Relaxed point defects in Li2CdGeO4 (I-42m)

Each is one defect in a periodic cell, named by the atoms that it adds and removes. Nearby atoms may have rearranged, and its site needn't be the most stable one. Unless it was free, the lattice is the bulk crystal's, which may come from another functional.

O in place of one Li atom (Cd8Ge8Li15O33, charge +2, atomic moments summing to 0.9 μB), loosely relaxed in r2SCAN:
64
Lattice="-9.5528 0 0 0 -9.5528 0 -4.7764 -4.7764 7.9844" pbc="T T T"
Cd -2.391 -2.373 0.03
Ge -4.787 -9.554 0.052
Ge -9.484 -4.836 0.123
Cd -7.144 -2.397 0.058
Cd -7.119 -7.192 0.269
O -8.425 -8.727 0.944
O -3.731 -8.493 1.018
O -5.731 -5.751 1.017
O -3.766 -3.759 0.962
O -0.991 -0.999 0.996
O -1.2 -5.985 1.086
O -5.772 -1.031 1.11
O -8.529 -3.796 1.163
Li -2.379 -9.557 1.86
Li -7.175 -9.628 2.04
Li -4.72 -7.086 1.99
Li -7.014 -4.704 2.022
Li -4.764 -2.456 1.989
Li -9.544 -2.364 2.016
O -10.064 -6.946 2.062
Li -2.553 -4.72 2.056
O -10.987 -7.852 2.682
O -3.346 -10.945 2.817
O -6.156 -8.155 2.865
O -10.911 -3.446 2.907
O -8.183 -10.953 2.996
O -7.974 -5.975 3
O -6.095 -3.383 3.031
O -3.52 -6.011 3.056
Cd -4.784 -9.604 3.76
Ge -2.376 -2.395 3.92
Ge -7.118 -7.156 3.981
Cd -9.476 -4.744 3.957
Ge -7.134 -11.929 4.051
Cd -9.479 -9.581 4.124
Ge -2.484 -6.987 4.065
Cd -4.868 -4.726 4.271
O -10.945 -10.883 4.948
O -3.339 -8.282 4.885
O -8.191 -8.142 5.001
O -10.879 -6.106 5.031
O -3.35 -3.355 5.04
O -6.097 -10.874 5.05
O -8.14 -3.374 5.147
O -6.106 -6.294 5.163
Li -9.67 -11.947 5.963
Li -4.68 -11.882 5.992
Li -11.964 -9.608 5.988
Li -7.115 -9.51 5.979
Li -4.762 -7.35 6.015
Li -9.546 -7.138 5.991
Li -7.185 -4.896 5.968
Li -11.898 -4.713 6.008
O -5.713 -13.367 6.799
O -8.581 -10.519 6.786
O -10.617 -8.515 6.888
O -13.28 -5.899 6.851
O -10.59 -13.289 7.017
O -8.554 -5.787 6.974
O -13.271 -10.647 7.106
O -5.819 -8.668 7.131
Cd -7.301 -12.087 7.549
Ge -9.559 -9.529 7.891
Ge -4.748 -4.851 7.866

O in place of one Li atom (Cd8Ge8Li15O33, charge -2, atomic moments summing to 0.9 μB), loosely relaxed in r2SCAN:
64
Lattice="-9.5528 0 0 0 -9.5528 0 -4.7764 -4.7764 7.9844" pbc="T T T"
Ge -9.542 -9.528 0.035
Ge -4.749 -0.011 0.002
Cd -7.252 -7.119 0.09
Cd -2.211 -7.126 0.426
O -8.453 -3.631 0.885
O -5.753 -5.789 0.99
O -1.087 -5.364 1
O -3.778 -3.734 1.014
O -5.759 -1.121 0.951
O -8.412 -8.689 1.112
O -3.737 -8.608 1.104
O -1.02 -1.017 1.062
Li -7.067 -4.667 1.879
Li -6.976 -9.654 1.986
Li -4.757 -7.185 1.979
Li -2.471 -4.681 2.041
Li -9.525 -2.399 2.009
Li -4.8 -2.419 2
Li -2.528 -9.753 2.072
O -10.648 -7.316 2.526
O -7.92 -6.073 2.789
O -8.136 -10.924 2.894
O -6.122 -3.405 2.949
O -6.027 -8.22 2.996
O -3.45 -6.165 2.964
O -10.946 -3.387 2.964
O -3.52 -11.061 3.075
Cd -9.382 -9.167 3.308
Cd -9.579 -4.979 3.624
O -11.489 -8.971 3.653
Ge -7.07 -7.115 3.929
Ge -11.905 -7.205 3.969
Cd -4.756 -4.756 4.012
Ge -7.185 -2.408 3.973
Ge -11.906 -11.954 4.101
Cd -4.639 -9.496 4.225
O -8.168 -8.141 4.884
O -8.237 -3.496 4.895
O -6.161 -10.942 5.014
O -10.888 -6.149 5.032
O -6.176 -6.067 5.054
O -3.408 -3.44 5.111
O -10.848 -11.056 5.152
O -3.47 -7.921 5.249
Li -11.728 -9.49 5.754
Li -7.212 -9.591 5.912
Li -9.474 -7.155 5.903
Li -9.473 -11.999 5.996
Li -4.809 -11.945 5.997
Li -4.844 -6.996 5.997
Li -11.879 -4.743 5.982
Li -7.198 -4.701 5.987
O -10.434 -8.563 6.846
O -5.8 -8.455 6.768
O -13.325 -10.529 6.879
O -8.49 -5.783 6.934
O -13.345 -5.696 6.895
O -10.578 -13.287 7.034
O -8.387 -10.669 7.039
O -5.809 -13.236 7.057
Cd -11.886 -7.138 7.652
Ge -9.477 -9.597 7.926
Ge -4.749 -9.409 7.859
Cd -7.147 -7.196 7.961

O in place of one Cd atom (Cd7Ge8Li16O33, charge -2), loosely relaxed in r2SCAN:
64
Lattice="-9.5528 0 0 0 -9.5528 0 -4.7764 -4.7764 7.9844" pbc="T T T"
Ge -9.55 -4.784 0.021
Cd -7.21 -2.367 0.21
Cd -2.342 -7.249 0.367
O -8.486 -8.49 0.884
O -1.064 -1.06 0.943
O -5.837 -5.846 0.971
O -3.742 -3.75 1.001
O -3.849 -8.621 1.104
O -0.992 -5.727 1.136
O -8.559 -3.798 1.098
O -5.764 -1.025 1.083
Li -7.264 -9.49 2.026
Li -4.899 -7.197 1.979
Li -7.135 -4.822 1.951
Li -2.415 -4.706 2.012
Li -4.711 -2.41 1.999
Li -9.647 -2.326 2.046
Li -2.34 -9.669 2.051
Li -9.428 -7.269 2.074
O -11.058 -8.078 2.618
O -8.112 -11.023 2.681
O -3.5 -6.121 2.858
O -6.101 -3.459 2.86
O -3.398 -10.963 3.037
O -6.211 -8.195 3.016
O -8.11 -6.076 2.952
O -10.973 -3.383 3.024
Ge -2.406 -7.177 3.816
Ge -7.185 -2.401 3.821
Cd -9.57 -4.789 3.934
Cd -4.799 -9.567 3.969
Ge -7.253 -7.199 4.04
Cd -4.827 -4.812 3.999
Ge -11.954 -11.951 4.137
O -8.879 -8.214 4.366
O -6.153 -10.997 4.918
O -3.395 -8.175 4.916
O -10.998 -6.147 4.905
O -8.173 -3.406 4.913
O -6.19 -6.152 5.06
O -3.479 -3.474 5.09
O -11.03 -11.046 5.31
O -7.83 -8.215 5.523
Li -9.451 -11.903 5.924
Li -11.869 -9.467 5.907
Li -9.687 -7.257 5.877
Li -4.748 -7.198 5.944
Li -4.874 -11.97 5.975
Li -11.971 -4.873 5.955
Li -7.203 -4.723 5.957
Li -7.103 -9.836 6.065
O -10.556 -13.409 6.847
O -13.397 -10.55 6.871
O -5.75 -8.566 6.914
O -13.324 -5.848 6.941
O -8.586 -5.799 6.856
O -5.863 -13.303 6.971
O -10.607 -8.513 7.029
O -8.47 -10.689 7.09
Cd -11.903 -11.912 7.654
Cd -7.193 -7.19 7.801
Ge -9.544 -9.583 7.978
Ge -9.573 -4.818 7.957
Ge -4.79 -4.785 7.952

O in place of one Cd atom (Cd7Ge8Li16O33, charge -4), loosely relaxed in r2SCAN:
64
Lattice="-9.5528 0 0 0 -9.5528 0 -4.7764 -4.7764 7.9844" pbc="T T T"
Ge -0.042 -9.557 0.033
Ge -9.525 -4.77 0.031
Ge -4.761 -4.795 0.071
Cd -7.239 -2.403 0.107
Cd -2.379 -7.133 0.32
O -1.1 -1.147 0.899
O -8.452 -8.593 0.993
O -3.949 -8.614 0.991
O -3.726 -3.714 1.042
O -5.795 -1.084 1.021
O -5.803 -5.861 1.054
O -1.123 -5.484 1.117
O -8.475 -3.851 1.139
Li -2.484 -9.673 1.89
Li -7.129 -9.555 2.04
Li -4.816 -7.287 2.045
Li -4.718 -2.359 2.023
O -1.663 -8.042 2.128
Li -7.127 -4.907 2.059
Li -2.426 -4.667 2.103
Li -9.637 -2.316 2.052
Li -9.402 -7.919 2.581
O -8.109 -11.001 2.749
O -3.412 -6.227 2.799
O -6.083 -3.47 2.912
O -10.957 -3.284 3.032
O -3.428 -10.893 3.083
O -6.136 -8.261 3.13
O -8.103 -6.273 3.069
Ge -11.664 -7.3 3.747
Cd -9.563 -4.826 3.833
Cd -4.638 -4.867 3.869
Ge -7.179 -2.415 3.86
Ge -11.959 -11.897 4.154
Ge -7.087 -7.2 4.201
Cd -4.716 -9.55 4.3
O -10.188 -8.211 4.298
O -11.164 -5.856 4.767
O -3.289 -8.11 4.902
O -8.192 -3.438 4.91
O -6.198 -11.001 4.991
O -6.032 -6.045 5.071
O -3.536 -3.403 5.057
O -11.03 -11.062 5.367
Li -11.209 -9.219 5.46
O -7.834 -8.076 5.514
Li -9.597 -7.323 5.781
Li -4.574 -7.104 5.896
Li -12.045 -4.78 5.934
Li -4.921 -12.025 6.003
Li -9.486 -11.944 5.951
Li -7.166 -9.712 6.009
Li -7.17 -4.706 5.961
O -10.643 -13.385 6.843
O -5.548 -8.511 6.822
O -8.604 -5.77 6.8
O -5.865 -13.311 7.01
O -13.505 -10.714 6.969
O -13.308 -5.785 6.981
O -8.507 -10.63 7.062
O -10.561 -8.493 7.107
Cd -7.188 -7.263 7.625
Cd -11.927 -11.9 7.756
Ge -9.639 -4.842 7.888

O in place of one Cd atom (Cd7Ge8Li16O33, charge -1, atomic moments summing to 0.9 μB), loosely relaxed in r2SCAN:
64
Lattice="-9.5528 0 0 0 -9.5528 0 -4.7764 -4.7764 7.9844" pbc="T T T"
Ge -4.791 -4.798 0.046
Cd -2.401 -2.4 0.055
Cd -7.213 -2.358 0.22
Cd -2.343 -7.222 0.269
O -8.453 -8.462 0.858
O -5.863 -5.86 0.993
O -1.009 -1.014 0.988
O -3.789 -8.623 1.061
O -1.008 -5.741 1.099
O -8.612 -3.775 1.06
O -3.773 -3.772 1.091
O -5.754 -1.02 1.087
Li -4.827 -7.213 1.932
Li -7.209 -4.824 1.933
Li -7.257 -9.473 2.018
Li -9.453 -7.289 2.039
Li -2.398 -4.745 2.037
Li -4.752 -2.401 2.036
Li -2.318 -9.635 2.063
Li -9.624 -2.31 2.066
O -8.109 -10.998 2.736
O -11.023 -8.1 2.705
O -3.485 -6.136 2.896
O -6.144 -3.476 2.895
O -3.385 -10.962 3.024
O -6.133 -8.191 2.984
O -8.188 -6.134 2.982
O -10.964 -3.376 3.02
Ge -2.401 -7.186 3.863
Ge -7.075 -7.077 3.941
Ge -7.19 -2.398 3.871
Cd -4.759 -9.587 4.023
Cd -9.586 -4.757 4.003
Cd -4.773 -4.763 3.983
Ge -11.939 -11.937 4.135
O -8.887 -8.875 4.051
O -10.939 -6.193 4.939
O -6.188 -10.946 4.951
O -8.168 -8.173 5.018
O -3.404 -8.162 4.963
O -8.164 -3.412 4.962
O -6.142 -6.142 5.091
O -3.453 -3.453 5.105
O -11.027 -11.033 5.32
Li -9.45 -11.882 5.944
Li -11.87 -9.457 5.935
Li -4.879 -11.948 5.977
Li -7.186 -9.712 6.021
Li -9.699 -7.195 6.008
Li -4.742 -7.19 5.996
Li -11.945 -4.881 5.966
Li -7.194 -4.742 6
O -10.506 -13.422 6.835
O -13.418 -10.498 6.837
O -5.846 -13.308 6.949
O -5.871 -8.538 6.907
O -8.543 -5.877 6.905
O -13.31 -5.843 6.94
O -8.485 -10.609 7.073
O -10.596 -8.497 7.057
Cd -11.902 -11.902 7.578
Ge -4.761 -4.763 7.942
Ge -4.831 -9.538 7.962
Ge -9.545 -4.838 7.957

O in place of one Cd atom (Cd7Ge8Li16O33, charge -3, atomic moments summing to 0.9 μB), loosely relaxed in r2SCAN:
64
Lattice="-9.5528 0 0 0 -9.5528 0 -4.7764 -4.7764 7.9844" pbc="T T T"
Ge -9.55 -4.795 0.013
Ge -4.759 -4.787 0.036
Ge -0.018 -0.017 0.026
Cd -7.209 -2.41 0.188
Cd -2.355 -7.173 0.324
O -1.101 -1.129 0.902
O -8.46 -8.554 0.972
O -3.886 -8.596 1.025
O -5.801 -5.847 1.029
O -3.726 -3.718 1.024
O -5.759 -1.054 1.048
O -1.082 -5.596 1.13
O -8.512 -3.867 1.12
Li -2.471 -9.724 1.929
Li -7.139 -9.527 2.037
Li -4.822 -7.251 2.042
Li -7.143 -4.913 2.028
Li -2.414 -4.667 2.05
Li -4.703 -2.363 2.02
Li -9.655 -2.319 2.036
O -1.68 -8.078 2.297
Li -9.357 -7.702 2.443
O -8.106 -11.013 2.693
O -3.4 -6.176 2.866
O -6.099 -3.468 2.874
O -10.968 -3.326 3.025
O -3.424 -10.913 3.107
O -6.12 -8.24 3.134
O -8.109 -6.258 3.07
Ge -11.763 -7.232 3.826
Cd -9.547 -4.788 3.834
Ge -7.183 -2.405 3.83
Cd -4.71 -4.828 3.89
O -10.203 -8.318 4.14
Ge -11.957 -11.932 4.159
Ge -7.095 -7.198 4.198
Cd -4.722 -9.558 4.286
O -11.024 -5.963 4.879
O -8.179 -3.426 4.898
O -6.204 -10.998 4.966
O -3.289 -8.12 4.959
O -6.041 -6.067 5.099
O -3.509 -3.45 5.077
O -11.015 -11.089 5.356
Li -11.271 -9.272 5.476
O -7.941 -8.07 5.455
Li -9.644 -7.223 5.781
Li -4.921 -12.028 5.989
Li -9.463 -11.949 5.957
Li -7.213 -9.706 5.969
Li -4.604 -7.128 5.952
Li -12.003 -4.816 5.963
Li -7.166 -4.694 5.968
O -5.625 -8.544 6.832
O -8.583 -5.742 6.817
O -10.61 -13.372 6.866
O -13.5 -10.685 6.915
O -5.857 -13.309 7.026
O -13.282 -5.814 7.002
O -8.491 -10.638 7.064
O -10.55 -8.477 7.056
Cd -7.208 -7.248 7.619
Cd -11.924 -11.88 7.708
Ge -9.605 -4.815 7.918

O in place of one Cd atom (Cd7Ge8Li16O33, charge +1, atomic moments summing to 0.9 μB), loosely relaxed in r2SCAN:
64
Lattice="-9.5528 0 0 0 -9.5528 0 -4.7764 -4.7764 7.9844" pbc="T T T"
Ge -4.689 -9.567 0.047
Ge -4.787 -4.773 0.071
Cd -2.362 -2.409 0.121
Cd -7.229 -2.324 0.338
O -8.464 -8.468 0.837
O -5.784 -5.881 1.042
O -1.063 -5.847 0.977
O -8.66 -3.81 1.032
O -0.994 -0.966 1.032
O -3.642 -8.565 1.09
O -3.729 -3.809 1.126
O -5.696 -0.984 1.14
Li -9.423 -7.116 1.796
Li -7.218 -9.493 1.947
Li -7.17 -4.802 1.885
Li -4.741 -7.225 1.979
Li -2.355 -4.821 2.015
Li -4.702 -2.417 2.045
Li -9.631 -2.35 2.038
Li -2.285 -9.609 2.071
O -8.033 -11.093 2.636
O -8.212 -6.074 2.835
O -6.191 -8.231 2.95
O -6.092 -3.497 2.916
O -3.348 -10.92 3.016
O -3.308 -6.243 2.974
O -10.943 -3.403 2.999
O -10.534 -8.05 3.174
Ge -7.219 -7.119 3.819
Ge -7.146 -2.435 3.889
Cd -4.777 -9.579 3.986
O -9.547 -8.832 3.975
Cd -4.771 -4.869 4.003
Cd -9.556 -4.765 3.996
Ge -11.954 -11.978 4.08
Ge -11.889 -7.122 4.155
O -8.587 -8.049 4.79
O -6.209 -10.922 4.954
O -3.366 -8.23 5.026
O -6.246 -6.247 5.001
O -8.161 -3.403 4.976
O -10.9 -6.08 5.144
O -3.444 -3.486 5.069
O -11.062 -11.073 5.318
Li -4.842 -11.959 5.931
Li -9.475 -11.898 5.935
Li -7.261 -9.618 5.909
Li -11.893 -9.493 6.034
Li -4.81 -7.228 5.998
Li -7.196 -4.823 5.958
Li -11.929 -4.8 6.098
Li -9.688 -7.116 6.182
O -5.819 -13.362 6.849
O -13.401 -10.538 6.827
O -10.445 -13.358 6.933
O -8.561 -10.517 6.947
O -5.914 -8.563 6.877
O -13.321 -5.882 6.942
O -8.487 -5.85 6.986
O -10.647 -8.464 7.15
Cd -11.878 -11.88 7.663
Cd -7.191 -11.964 7.848
Ge -4.862 -9.572 7.909
Ge -4.764 -4.774 7.916

O in place of one Ge atom (Cd8Ge7Li16O33, charge +2, atomic moments summing to 1.7 μB), loosely relaxed in r2SCAN:
64
Lattice="-9.5528 0 0 0 -9.5528 0 -4.7764 -4.7764 7.9844" pbc="T T T"
Cd -2.393 -7.141 0.038
Ge -4.794 -4.788 0.009
Cd -7.147 -2.388 0.06
O -8.595 -8.59 0.756
O -3.739 -8.551 0.969
O -5.833 -5.831 1.011
O -0.998 -5.78 0.957
O -8.556 -3.74 0.969
O -5.779 -0.989 0.965
O -3.787 -3.786 1.081
O -1.55 -1.557 1.699
Li -7.153 -9.592 1.94
Li -4.817 -7.218 1.947
Li -9.598 -7.139 1.946
Li -4.782 -2.356 1.948
Li -7.228 -4.816 1.952
Li -2.346 -4.781 1.952
Li -2.488 -9.432 2.086
Li -9.432 -2.514 2.103
O -3.374 -6.181 2.836
O -6.189 -3.371 2.834
O -6.195 -8.223 2.915
O -8.242 -6.172 2.936
O -8.182 -10.904 2.959
O -3.431 -10.9 2.995
O -10.903 -8.176 2.962
O -10.887 -3.444 3.022
Cd -4.77 -4.765 3.746
Ge -11.928 -11.928 4.028
Cd -9.536 -9.535 4.045
Ge -7.17 -7.16 3.959
Ge -2.392 -7.134 3.963
Ge -7.133 -2.385 3.964
Cd -4.835 -9.472 4.14
Cd -9.473 -4.835 4.215
O -6.105 -6.105 4.92
O -3.436 -3.428 4.962
O -6.107 -10.976 5.052
O -10.924 -10.919 5.07
O -8.16 -8.155 5.057
O -3.425 -8.086 5.056
O -10.998 -6.117 5.073
O -8.071 -3.408 5.079
Li -4.71 -11.967 5.966
Li -9.474 -11.914 5.961
Li -7.182 -9.572 5.97
Li -11.928 -9.471 5.96
Li -9.583 -7.191 5.974
Li -4.835 -7.053 5.979
Li -7.037 -4.831 5.986
Li -11.983 -4.709 5.971
O -10.527 -13.316 6.821
O -13.32 -10.522 6.826
O -8.507 -5.78 6.846
O -8.53 -10.556 6.942
O -10.572 -8.523 6.95
O -5.789 -8.496 6.854
O -5.549 -13.412 7.086
O -13.427 -5.543 7.098
Cd -11.885 -11.878 7.733
Cd -7.266 -7.255 7.846
Ge -4.779 -9.53 7.895
Ge -9.534 -4.771 7.897
O -14.238 -14.23 7.956

O in place of one Ge atom (Cd8Ge7Li16O33, charge -2), loosely relaxed in r2SCAN:
64
Lattice="-9.5528 0 0 0 -9.5528 0 -4.7764 -4.7764 7.9844" pbc="T T T"
Ge -4.785 -9.544 0.076
Ge -9.561 -4.768 0.075
Cd -7.267 -7.253 0.361
Cd -2.3 -2.286 0.361
O -9.257 -9.849 0.577
O -3.729 -8.459 1.036
O -5.774 -5.76 1.005
O -1.094 -5.823 1.035
O -3.793 -3.78 1.006
O -8.486 -3.716 1.049
O -5.837 -1.066 1.049
O -8.714 -8.727 1.353
O -0.827 -0.838 1.352
Li -4.682 -7.022 2.019
Li -2.531 -4.872 2.019
Li -7.036 -4.668 2.01
Li -4.885 -2.517 2.01
Li -7.199 -9.78 2.128
Li -2.343 -9.283 2.088
Li -9.823 -7.209 2.088
Li -9.329 -2.354 2.128
O -3.308 -10.929 2.679
O -6.193 -8.156 2.719
O -8.178 -6.245 2.68
O -10.95 -3.36 2.718
O -8.072 -11.036 3.222
O -11.055 -8.05 3.215
O -3.466 -6.088 3.168
O -6.102 -3.452 3.17
Cd -4.757 -9.557 3.657
Cd -9.548 -4.795 3.658
Ge -7.214 -7.212 3.841
Ge -2.342 -2.34 3.84
Cd -9.565 -9.541 3.88
Ge -7.044 -12.062 4.384
Ge -12.08 -7.027 4.39
Cd -4.784 -4.769 4.441
O -10.915 -10.905 4.928
O -8.201 -8.191 4.928
O -6.061 -10.645 4.99
O -3.494 -8.451 5.007
O -6.295 -6.26 4.988
O -10.656 -6.059 5.006
O -8.462 -3.492 4.991
O -3.294 -3.258 4.988
Li -4.683 -11.762 5.89
Li -4.889 -7.329 5.878
Li -7.345 -4.868 5.89
Li -11.778 -4.665 5.879
O -6.14 -12.966 6.023
Li -9.676 -11.963 5.977
Li -11.969 -9.66 5.99
Li -7.143 -9.43 5.977
Li -9.447 -7.137 5.99
O -12.986 -6.119 5.99
O -8.545 -10.56 6.866
O -10.602 -8.503 6.891
O -10.65 -13.277 7.119
O -13.291 -10.632 7.125
O -5.83 -8.456 7.118
O -8.474 -5.815 7.124
Cd -7.075 -12.031 7.725
Cd -12.092 -7.014 7.747
Ge -9.568 -9.538 7.904

O in place of one Ge atom (Cd8Ge7Li16O33, charge -4), loosely relaxed in r2SCAN:
64
Lattice="-9.5528 0 0 0 -9.5528 0 -4.7764 -4.7764 7.9844" pbc="T T T"
Ge -4.728 -9.559 0.048
Ge -9.576 -4.708 0.045
Cd -7.309 -7.278 0.265
Cd -2.257 -2.222 0.547
O -0.474 -8.732 0.58
O -5.847 -1.084 0.943
O -3.657 -8.497 1.008
O -5.783 -5.82 0.98
O -1.089 -5.763 0.991
O -3.782 -3.82 1.002
O -8.462 -3.667 0.983
O -8.716 -8.623 1.308
Li -1.995 -9.163 1.893
Li -7.24 -9.801 2.005
Li -9.819 -7.204 1.988
Li -4.665 -7.086 1.977
Li -2.526 -4.947 2.026
Li -7.075 -4.699 1.976
Li -4.968 -2.577 1.969
O -10.778 -10.846 2.224
Li -9.331 -2.49 2.257
O -6.213 -8.196 2.667
O -8.17 -6.168 2.715
O -3.667 -11.135 2.806
O -10.994 -3.691 2.876
O -6.147 -3.512 3.105
O -7.986 -11.059 3.172
O -3.495 -6.143 3.177
O -11.012 -7.949 3.258
Cd -4.751 -9.536 3.688
Ge -2.222 -2.253 3.671
Cd -9.553 -9.578 3.771
Ge -7.203 -7.216 3.789
Cd -9.549 -4.907 3.863
Ge -7.001 -12.078 4.357
Ge -12.083 -7.023 4.421
Cd -4.692 -4.675 4.39
O -10.882 -10.885 4.945
O -8.19 -8.203 4.876
O -6.242 -6.262 4.897
O -6.087 -10.626 5.03
O -8.438 -3.465 5.013
O -3.169 -3.19 4.955
O -3.489 -8.428 5.068
O -10.687 -6.139 5.212
O -6.07 -12.994 5.847
Li -4.595 -11.756 5.8
Li -4.923 -7.262 5.881
Li -7.251 -4.902 5.861
Li -11.8 -4.595 5.88
Li -9.655 -11.939 5.963
Li -11.937 -9.695 5.964
Li -7.163 -9.42 5.987
Li -9.389 -7.223 6.032
O -13.055 -6.049 6.012
O -8.477 -10.618 6.904
O -10.557 -8.568 6.895
O -10.583 -13.271 7.099
O -13.306 -10.578 7.088
O -5.861 -8.375 7.124
O -8.397 -5.845 7.119
Cd -12.051 -7.036 7.644
Cd -6.871 -12.095 7.665
Ge -9.53 -9.605 7.912

O in place of one Ge atom (Cd8Ge7Li16O33, charge -6), loosely relaxed in r2SCAN:
64
Lattice="-9.5528 0 0 0 -9.5528 0 -4.7764 -4.7764 7.9844" pbc="T T T"
Ge -4.696 -4.766 0.007
Cd -7.335 -7.294 0.383
Cd -2.266 -2.116 0.425
O -1.045 -5.97 0.842
O -3.73 -8.549 0.928
O -8.496 -3.704 0.865
O -5.96 -1.077 0.9
O -5.775 -5.759 1.019
O -3.725 -3.72 1.072
Li -4.611 -7.09 1.903
Li -7.093 -4.609 1.94
O -8.37 -8.346 1.955
Li -2.418 -4.968 1.954
Li -4.928 -2.42 2
Li -7.133 -9.77 2.161
Li -2.464 -9.422 2.163
Li -9.744 -7.068 2.175
Li -9.352 -2.516 2.163
O -10.787 -10.858 2.282
O -5.958 -8.135 2.732
O -8.189 -5.928 2.751
O -3.649 -10.927 2.911
O -10.893 -3.719 2.858
O -6.137 -3.422 3.034
O -11.134 -7.977 3.093
O -3.476 -6.125 3.083
O -8.021 -11.133 3.161
Ge -7.306 -7.279 3.583
Ge -2.175 -2.253 3.635
Cd -9.571 -9.556 3.674
Cd -4.71 -9.352 3.993
Cd -9.439 -4.749 4.075
Cd -4.769 -4.733 4.232
Ge -12.093 -7.005 4.349
Ge -6.964 -12.04 4.364
O -8.226 -8.21 4.811
O -6.36 -6.275 4.75
O -3.165 -3.245 4.799
O -10.827 -10.936 4.959
O -6.139 -10.546 5.015
O -10.684 -6.161 5.096
O -3.207 -8.454 5.189
O -8.338 -3.358 5.215
Li -4.495 -11.727 5.647
O -5.898 -12.926 5.692
Li -11.844 -4.576 5.786
Li -9.426 -7.26 5.943
O -3.517 -6.016 5.867
Li -11.77 -9.749 6.037
Li -7.218 -9.406 6.002
Li -7.095 -4.988 5.992
Li -9.597 -11.849 6.082
Li -5.266 -6.582 6.306
O -13.244 -10.648 7.027
O -8.449 -10.568 7.006
O -10.51 -8.536 6.955
O -8.657 -5.872 6.967
O -10.699 -13.23 7.069
O -5.867 -8.446 7.061
Cd -12.119 -7.062 7.516
O -5.964 -5.257 7.569
Cd -6.555 -12.68 7.782
Ge -4.811 -9.572 7.925
Ge -9.622 -4.792 7.961

O in place of one Ge atom (Cd8Ge7Li16O33, charge +1, atomic moments summing to 0.8 μB), loosely relaxed in r2SCAN:
64
Lattice="-9.5528 0 0 0 -9.5528 0 -4.7764 -4.7764 7.9844" pbc="T T T"
Cd -2.392 -7.163 0.026
Ge -4.783 -4.778 0.013
Cd -2.416 -2.412 0.026
Cd -7.165 -2.39 0.053
O -8.587 -8.579 0.723
O -3.751 -8.544 0.981
O -5.824 -5.823 1.015
O -1.01 -5.795 0.968
O -8.553 -3.752 0.986
O -5.794 -1.001 0.976
O -3.778 -3.778 1.087
O -1.238 -1.235 1.438
Li -7.163 -9.603 1.946
Li -9.612 -7.157 1.945
Li -4.812 -7.208 1.962
Li -7.213 -4.814 1.963
Li -2.348 -4.779 1.989
Li -4.775 -2.351 1.987
Li -2.461 -9.501 2.054
Li -9.51 -2.467 2.06
O -6.193 -8.231 2.907
O -8.241 -6.184 2.911
O -3.391 -6.172 2.878
O -6.179 -3.385 2.873
O -8.168 -10.926 2.964
O -3.441 -10.902 3.003
O -10.929 -8.161 2.967
O -10.904 -3.447 3.014
Cd -4.763 -4.757 3.826
Ge -7.186 -7.179 3.947
Cd -9.58 -9.574 3.982
Ge -2.404 -7.136 3.996
Ge -7.14 -2.399 3.994
Ge -2.392 -2.39 3.996
Cd -4.807 -9.523 4.085
Cd -9.524 -4.806 4.109
O -6.132 -6.13 4.926
O -8.193 -8.188 5.009
O -3.429 -3.423 5.004
O -6.135 -10.974 5.087
O -10.939 -10.935 5.074
O -3.447 -8.088 5.08
O -10.983 -6.135 5.096
O -8.083 -3.44 5.089
Li -9.483 -11.929 5.953
Li -4.707 -11.939 5.955
Li -7.195 -9.552 5.978
Li -11.937 -9.479 5.954
Li -9.559 -7.195 5.983
Li -4.867 -7.088 5.986
Li -7.081 -4.867 5.992
Li -11.948 -4.706 5.958
O -10.52 -13.323 6.841
O -13.327 -10.515 6.844
O -5.822 -8.498 6.895
O -8.504 -5.816 6.896
O -5.547 -13.408 7.044
O -8.535 -10.565 6.95
O -10.575 -8.526 6.958
O -13.414 -5.539 7.057
Cd -11.867 -11.863 7.709
O -14.223 -14.219 7.912
Ge -4.793 -9.531 7.914
Ge -9.534 -4.786 7.914

O in place of one Ge atom (Cd8Ge7Li16O33, charge -1, atomic moments summing to 0.9 μB), loosely relaxed in r2SCAN:
64
Lattice="-9.5528 0 0 0 -9.5528 0 -4.7764 -4.7764 7.9844" pbc="T T T"
Ge -4.783 -9.545 0.077
Ge -9.561 -4.769 0.076
Cd -7.245 -7.231 0.348
Cd -2.322 -2.308 0.349
O -9.26 -9.845 0.619
O -3.723 -8.456 1.028
O -5.77 -5.753 1.013
O -1.096 -5.829 1.028
O -3.8 -3.783 1.014
O -8.478 -3.713 1.037
O -5.839 -1.074 1.038
O -8.732 -8.735 1.355
O -0.818 -0.82 1.354
Li -4.681 -7.021 2.008
Li -2.533 -4.873 2.009
Li -7.038 -4.671 2.007
Li -4.883 -2.516 2.008
Li -7.161 -9.788 2.128
Li -2.372 -9.281 2.092
Li -9.825 -7.18 2.093
Li -9.319 -2.392 2.127
O -3.315 -10.919 2.672
O -6.193 -8.162 2.705
O -8.187 -6.237 2.674
O -10.944 -3.36 2.705
O -8.061 -11.046 3.208
O -11.047 -8.059 3.218
O -3.468 -6.086 3.176
O -6.105 -3.45 3.185
Cd -4.759 -9.553 3.678
Cd -9.553 -4.793 3.678
Ge -7.211 -7.208 3.818
Ge -2.345 -2.342 3.818
Cd -9.554 -9.552 3.876
Ge -7.037 -12.07 4.415
Ge -12.079 -7.028 4.382
Cd -4.786 -4.768 4.484
O -10.912 -10.902 4.898
O -8.204 -8.194 4.897
O -6.072 -10.643 5.004
O -3.485 -8.434 5.024
O -6.299 -6.263 4.979
O -10.673 -6.069 5.023
O -8.463 -3.481 5.006
O -3.29 -3.254 4.979
Li -4.677 -11.754 5.896
Li -4.902 -7.333 5.884
Li -7.352 -4.876 5.896
Li -11.773 -4.652 5.883
O -6.126 -12.98 6.017
Li -9.685 -11.957 5.985
Li -11.963 -9.666 5.994
Li -7.15 -9.421 5.984
Li -9.44 -7.143 5.993
O -13.012 -6.094 6.001
O -8.551 -10.555 6.854
O -10.595 -8.511 6.876
O -10.653 -13.278 7.122
O -13.289 -10.634 7.124
O -5.83 -8.453 7.122
O -8.472 -5.817 7.124
Cd -7.087 -12.018 7.713
Cd -12.066 -7.039 7.732
Ge -9.567 -9.539 7.905
